Relaxed point defects in YTa7O19 (P-6c2)

Each is one defect in a periodic cell, named by the atoms that it adds and removes. Nearby atoms may have rearranged, and its site needn't be the most stable one. Unless it was free, the lattice is the bulk crystal's, which may come from another functional.

Ta in place of one O atom (O113Ta43Y6, charge +6, atomic moments summing to 0.8 μB), loosely relaxed in r2SCAN:
162
Lattice="9.3167 5.379 0 0 10.758 0 0 0 19.904" pbc="T T T"
O 8.059 9.915 0.338
O 1.766 3.824 0.934
O 5.362 5.396 0.916
O 8.027 7.102 0.98
O 5.12 8.789 0.978
O 2.591 7.437 1.114
O 2.099 10.207 1.112
O 5.558 12.911 1.086
O 7.795 14.65 1.137
Ta 6.169 7.164 1.418
O 6.197 10.761 2.449
O 3.141 5.384 2.536
O 0.013 10.733 2.593
O 9.297 8.919 2.797
O 0.749 5.735 2.93
O 1.537 1.803 2.994
O 3.905 3.178 3.027
Ta 1.981 3.775 3.035
O 6.914 5.974 3.024
O 4.79 7.229 3.028
O 0.724 8.396 3.008
O 7.001 8.576 2.957
O 3.931 11.177 3.029
O 7.704 12.495 2.984
Ta 2.18 7.139 3.07
Ta 8.136 10.523 3.113
Ta 2.009 10.625 3.083
Ta 5.402 12.586 3.088
Ta 8.222 14.411 3.078
Ta 5.018 5.156 3.228
Ta 8.602 7.123 3.154
Ta 5.016 9.276 3.213
O 6.226 3.625 3.296
O 3.101 8.946 3.254
O 1.962 4.003 4.871
O 2.48 6.917 4.908
O 1.664 10.521 4.919
O 7.965 10.471 4.892
O 5.593 12.309 4.937
O 8.262 14.832 4.924
O 4.73 5.199 5.024
O 8.676 7.03 4.955
O 5.274 9.462 4.993
O 0.009 3.601 6.617
O 6.186 3.613 6.623
O 3.12 8.961 6.553
O 3.803 3.029 6.842
Ta 1.993 3.733 6.837
Ta 2.246 7.172 6.838
Ta 1.972 10.59 6.849
O 7.796 12.542 6.819
Ta 8.195 14.466 6.827
O 1.513 1.78 6.87
Ta 5.154 5.314 6.933
O 0.779 5.842 6.859
O 6.991 5.916 6.872
O 4.695 7.221 6.932
Ta 8.481 7.206 6.928
O 0.785 8.517 6.859
O 7.012 8.581 6.929
Ta 5.078 9.152 6.947
Ta 8.208 10.604 6.935
O 3.89 11.168 6.891
Ta 5.319 12.57 6.851
O 3.123 5.37 7.282
O 9.299 5.369 7.304
O 6.216 10.796 7.369
O 1.642 3.844 8.804
O 2.539 7.426 8.8
O 2.043 10.231 8.813
O 8.322 10.3 8.843
O 5.613 12.823 8.817
O 7.827 14.621 8.798
O 5.155 4.913 8.855
O 8.738 7.417 8.853
O 4.741 9.251 8.871
Ta 0.063 3.586 9.965
Ta 6.215 3.592 9.953
Y 3.115 5.401 9.963
Ta 3.081 8.973 9.965
Y 6.174 10.809 9.955
Y 9.306 16.127 9.952
O 1.059 4.89 11.043
O 7.641 9.216 10.974
O 0.61 2.045 11.065
O 4.576 3.866 11.06
O 7.281 4.86 11.053
O 3.655 7.418 11.058
O 1.441 9.238 11.059
O 4.12 10.265 11.071
O 6.781 12.807 11.058
O 6.194 10.755 12.536
O 0.007 0.018 12.586
O 3.089 5.387 12.564
Ta 7.31 9.066 12.885
O 2.318 3.157 13.003
Ta 4.223 3.736 13.036
Ta 1.106 5.219 13.034
Ta 7.322 5.217 13.03
O 5.424 5.827 13.001
Ta 3.962 7.175 13.032
O 7.717 7.163 12.959
O 5.431 8.502 12.996
Ta 1.098 9.083 13.02
O 8.547 11.247 12.97
Ta 7.064 12.544 13.032
O 4.646 12.56 12.995
O 8.528 13.896 13.002
Ta 0.872 1.804 13.064
O 1.525 7.161 13.051
Ta 4.207 10.627 13.051
O 2.349 11.278 13.053
O 9.285 8.969 13.153
O 6.208 3.589 13.294
O 3.091 8.98 13.264
O 7.681 5.189 14.926
O 3.73 6.96 14.925
O 7.351 9.411 14.856
O 1.038 9.506 14.909
O 6.77 12.317 14.935
O 0.637 1.793 15.019
O 4.107 4.001 14.962
O 1.325 4.996 14.955
O 4.543 10.551 14.976
O 6.172 3.658 16.636
Ta 7.35 9.212 16.629
O 3.105 8.973 16.679
Ta 1.109 9.163 16.729
O 8.507 11.182 16.681
Ta 4.167 3.666 16.803
Ta 1.13 5.339 16.775
Ta 7.332 5.289 16.767
O 1.488 7.202 16.75
Ta 4.034 7.191 16.763
O 7.872 7.295 16.822
O 5.47 8.661 16.835
Ta 4.251 10.587 16.828
Ta 7.076 12.605 16.761
O 8.538 13.885 16.8
Ta 0.83 1.801 16.882
O 5.584 6.07 16.872
O 2.305 11.207 16.903
O 4.654 12.525 16.93
O 2.258 3.152 16.957
O 3.168 5.407 17.2
O 9.303 5.389 17.326
O 9.248 9.084 17.449
O 6.292 10.768 17.476
O 4.55 3.895 18.843
O 7.292 4.902 18.772
O 3.714 7.411 18.753
O 1.401 9.129 18.803
O 6.846 12.878 18.801
O 1.193 5.274 18.852
O 4.131 10.277 18.922
O 0.633 1.917 19.018
Ta 0.324 3.75 19.611
Ta 6.235 3.626 19.816
Y 3.195 5.485 19.848
Ta 2.995 8.94 19.799
Y 6.064 10.962 19.892
Y 9.283 16.063 19.887

Ta in place of one Y atom (O114Ta43Y5, charge +2), loosely relaxed in r2SCAN:
162
Lattice="9.3167 5.379 0 0 10.758 0 0 0 19.904" pbc="T T T"
Ta 0.016 3.512 0.043
Ta 6.268 3.637 0.043
Ta 3.032 8.992 0.043
O 8.813 7.051 1.037
O 1.709 10.363 1.034
O 8.119 14.857 1.037
O 1.676 3.78 1.058
O 5.208 4.944 1.058
O 2.429 7.417 1.056
O 4.653 9.251 1.069
O 8.292 10.159 1.071
O 5.687 12.859 1.069
O 3.105 5.383 2.494
O 6.207 10.749 2.5
O 1.773 1.854 3.014
O 3.971 3.225 3.043
O 0.804 5.699 3.045
O 6.845 5.973 3.018
O 4.553 7.206 3.045
O 0.686 8.264 3.014
O 6.955 8.576 3.007
O 0.01 10.751 2.97
O 3.96 11.206 3.002
O 7.706 12.483 3.01
O 0.001 3.474 3.149
Ta 1.995 3.787 3.096
Ta 5.05 5.217 3.096
Ta 2.265 7.142 3.092
Ta 8.339 7.115 3.096
O 3.004 9.015 3.139
Ta 5.021 9.164 3.093
Ta 8.174 10.518 3.096
Ta 2.012 10.754 3.095
Ta 5.44 12.576 3.096
O 6.3 14.392 3.15
Ta 8.297 14.421 3.094
O 2.055 4.039 4.967
O 4.798 5.14 4.967
O 2.469 6.963 4.962
O 8.627 6.993 4.966
O 5.119 9.436 4.952
O 7.902 10.475 4.957
O 1.759 10.555 4.964
O 5.604 12.358 4.956
O 8.262 14.731 4.965
O 0.002 3.595 6.661
O 6.202 3.582 6.66
O 3.112 8.958 6.658
O 1.546 1.791 6.904
O 3.857 3.099 6.907
Ta 1.988 3.728 6.866
Ta 5.103 5.246 6.868
O 6.995 5.824 6.905
O 0.767 5.855 6.9
Ta 2.239 7.177 6.863
O 4.685 7.173 6.9
Ta 8.457 7.18 6.855
O 0.775 8.518 6.905
O 6.971 8.49 6.903
Ta 5.098 9.112 6.861
Ta 1.992 10.61 6.857
Ta 8.207 10.629 6.864
O 3.877 11.217 6.904
Ta 5.337 12.552 6.863
O 7.784 12.554 6.9
Ta 8.192 14.496 6.854
O -0.001 0 7.346
O 3.106 5.378 7.315
O 6.213 10.759 7.307
O 1.636 3.876 8.847
O 5.145 4.864 8.847
O 2.538 7.404 8.846
O 4.753 9.24 8.84
O 8.256 10.26 8.841
O 5.627 12.779 8.842
O 8.725 7.417 8.851
O 2.062 10.257 8.852
O 7.848 14.607 8.85
Y 0.001 0 9.92
Ta 3.118 8.97 9.943
Ta 9.305 8.975 9.943
Ta 6.209 14.33 9.943
Y 3.105 5.381 9.981
Y 6.21 10.758 9.986
O 0.595 2.032 11.054
O 4.584 3.861 11.08
O 1.051 4.856 11.08
O 7.263 4.877 11.055
O 3.679 7.421 11.082
O 1.457 9.223 11.054
O 7.685 9.24 11.068
O 4.16 10.237 11.068
O 6.784 12.796 11.07
O 6.208 10.757 12.544
O 3.106 5.384 12.58
O 0.004 10.757 12.568
Ta 0.915 1.786 13
O 2.348 3.157 13.021
Ta 7.314 5.274 13.002
O 5.421 5.848 13.018
O 1.543 7.145 13.018
O 7.696 7.186 12.972
O 5.414 8.533 13.032
Ta 1.084 9.057 12.999
O 8.535 11.181 13.028
O 2.392 11.285 12.97
O 4.689 12.563 13.031
O 8.556 13.826 12.974
Ta 4.254 3.747 13.061
Ta 1.12 5.193 13.062
Ta 3.946 7.192 13.062
Ta 7.332 9.121 13.062
Ta 4.235 10.605 13.063
Ta 7.058 12.542 13.063
O 0.004 3.555 13.285
O 6.239 3.607 13.285
O 3.075 8.983 13.276
O 0.635 1.528 14.905
O 7.679 5.165 14.906
O 1.011 9.436 14.905
O 7.244 9.432 14.95
O 4.16 4.065 14.965
O 1.443 5.129 14.964
O 3.714 6.956 14.965
O 4.547 10.525 14.95
O 6.835 12.314 14.951
O 0.017 3.559 16.63
O 6.228 3.618 16.637
O 3.07 8.971 16.641
Ta 0.895 1.78 16.729
Ta 7.329 5.263 16.73
Ta 1.088 9.079 16.731
Ta 4.231 3.725 16.822
Ta 1.113 5.223 16.821
Ta 3.976 7.184 16.823
O 7.738 7.182 16.816
Ta 7.342 9.121 16.828
Ta 4.229 10.597 16.827
O 2.363 11.25 16.814
Ta 7.057 12.552 16.827
O 8.542 13.865 16.81
O 2.351 3.111 16.899
O 5.462 5.881 16.898
O 1.5 7.165 16.902
O 5.415 8.55 16.887
O 8.524 11.175 16.889
O 4.696 12.555 16.888
O 0.004 10.758 17.292
O 3.107 5.384 17.378
O 6.208 10.76 17.404
O 0.563 1.774 18.839
O 4.708 3.897 18.796
O 1.018 4.732 18.797
O 7.501 4.978 18.839
O 3.59 7.512 18.796
O 7.697 9.128 18.817
O 1.253 9.382 18.839
O 4.053 10.29 18.818
O 6.878 12.861 18.816
Ta 0 0 19.644
Y 3.105 5.381 19.902
Y 6.21 10.757 19.873

Ta in place of one Y atom (O114Ta43Y5, charge +1, atomic moments summing to 0.8 μB), loosely relaxed in r2SCAN:
162
Lattice="9.3167 5.379 0 0 10.758 0 0 0 19.904" pbc="T T T"
Ta 0.015 3.555 0.036
Ta 3.015 8.969 0.003
Ta 6.299 14.385 0.043
O 8.814 7.16 1.046
O 1.745 10.363 1.023
O 1.669 3.81 1.068
O 5.201 4.908 1.076
O 2.451 7.41 1.067
O 4.638 9.265 1.076
O 8.272 10.187 1.083
O 5.684 12.844 1.083
O 8.018 14.698 1.085
O 3.102 5.379 2.518
O 6.194 10.745 2.525
O 9.308 16.123 2.908
O 1.732 1.847 3.012
O 6.851 5.957 3.009
O 4.552 7.2 3.048
O 0.686 8.277 3.02
O 6.947 8.565 3.004
O 3.937 11.208 3.003
O 7.696 12.474 3.042
O 3.949 3.211 3.051
Ta 1.981 3.786 3.099
Ta 5.051 5.208 3.098
O 0.797 5.704 3.055
Ta 2.26 7.145 3.092
Ta 8.34 7.122 3.072
Ta 5.011 9.157 3.081
Ta 8.163 10.522 3.101
Ta 1.998 10.743 3.072
Ta 5.421 12.572 3.096
Ta 8.274 14.406 3.066
O 9.308 8.869 3.182
O 3.002 9.011 3.171
O 6.275 14.377 3.218
O 2.052 4.047 4.974
O 4.783 5.141 4.975
O 2.47 6.954 4.968
O 8.631 6.99 4.956
O 5.119 9.436 4.952
O 1.731 10.55 4.953
O 7.886 10.469 4.97
O 5.592 12.341 4.968
O 8.254 14.749 4.966
O 6.193 3.581 6.666
O 3.109 8.958 6.651
O 9.314 8.977 6.663
Ta 8.461 7.181 6.84
Ta 1.98 10.601 6.84
Ta 8.185 14.506 6.834
O 1.536 1.789 6.892
O 3.849 3.092 6.915
Ta 1.984 3.727 6.867
Ta 5.1 5.247 6.869
O 6.993 5.821 6.897
O 0.762 5.859 6.907
Ta 2.238 7.177 6.862
O 4.679 7.174 6.907
O 0.774 8.523 6.9
O 6.966 8.484 6.901
Ta 5.097 9.114 6.853
Ta 8.204 10.636 6.864
O 3.867 11.213 6.903
Ta 5.33 12.549 6.862
O 7.781 12.558 6.902
O 3.103 5.377 7.319
O 9.311 5.38 7.34
O 6.209 10.758 7.321
O 1.635 3.869 8.847
O 5.146 4.868 8.85
O 2.532 7.407 8.847
O 8.726 7.413 8.849
O 4.744 9.241 8.837
O 2.052 10.254 8.847
O 8.256 10.258 8.842
O 5.623 12.782 8.847
O 7.845 14.615 8.852
Ta 3.108 8.977 9.944
Ta 9.302 8.967 9.942
Ta 6.218 14.334 9.946
Y 9.313 16.133 9.926
Y 3.107 5.38 9.979
Y 6.206 10.759 9.97
O 0.593 2.029 11.059
O 4.59 3.864 11.08
O 1.052 4.852 11.072
O 7.269 4.875 11.072
O 3.681 7.423 11.074
O 1.46 9.234 11.066
O 7.683 9.236 11.061
O 4.16 10.242 11.061
O 6.791 12.796 11.065
O 6.212 10.758 12.534
O 3.11 5.385 12.564
O 0.009 10.759 12.585
Ta 0.923 1.787 13.008
O 2.351 3.164 13.024
Ta 7.323 5.275 13.029
O 5.422 5.844 13.027
O 1.552 7.146 13.019
O 7.691 7.188 12.976
O 5.414 8.538 13.027
Ta 1.084 9.059 13.028
O 8.538 11.179 13.025
O 2.403 11.295 12.969
O 4.701 12.567 13.03
O 8.56 13.823 12.98
Ta 4.261 3.755 13.067
Ta 1.125 5.192 13.057
Ta 3.947 7.193 13.055
Ta 7.335 9.123 13.061
Ta 4.242 10.604 13.059
Ta 7.058 12.541 13.063
O 0.005 3.556 13.278
O 6.244 3.607 13.288
O 3.08 8.986 13.274
O 0.637 1.536 14.905
O 1.456 5.128 14.948
O 7.685 5.163 14.926
O 1.023 9.434 14.918
O 7.244 9.438 14.941
O 4.559 10.526 14.94
O 6.836 12.308 14.945
O 4.165 4.068 14.962
O 3.724 6.946 14.952
O 0.02 3.568 16.608
O 6.237 3.613 16.626
O 3.087 8.966 16.622
Ta 0.904 1.783 16.741
Ta 4.244 3.724 16.834
Ta 1.128 5.216 16.815
Ta 7.341 5.258 16.775
Ta 3.986 7.179 16.815
O 7.752 7.183 16.816
Ta 1.099 9.066 16.771
Ta 7.349 9.12 16.826
Ta 4.235 10.595 16.822
O 2.378 11.259 16.806
Ta 7.067 12.55 16.827
O 8.55 13.863 16.809
O 2.351 3.126 16.892
O 5.473 5.878 16.901
O 1.522 7.155 16.877
O 5.428 8.539 16.876
O 8.538 11.184 16.876
O 4.692 12.557 16.882
O 0.025 10.765 17.324
O 3.117 5.383 17.352
O 6.212 10.759 17.371
O 0.555 1.901 18.807
O 4.695 3.905 18.791
O 1.035 4.78 18.794
O 7.484 4.957 18.845
O 3.626 7.477 18.794
O 7.689 9.175 18.808
O 1.325 9.266 18.811
O 4.078 10.273 18.804
O 6.854 12.837 18.805
Ta 0.063 0.095 19.644
Y 3.126 5.372 19.898
Y 6.191 10.76 19.884
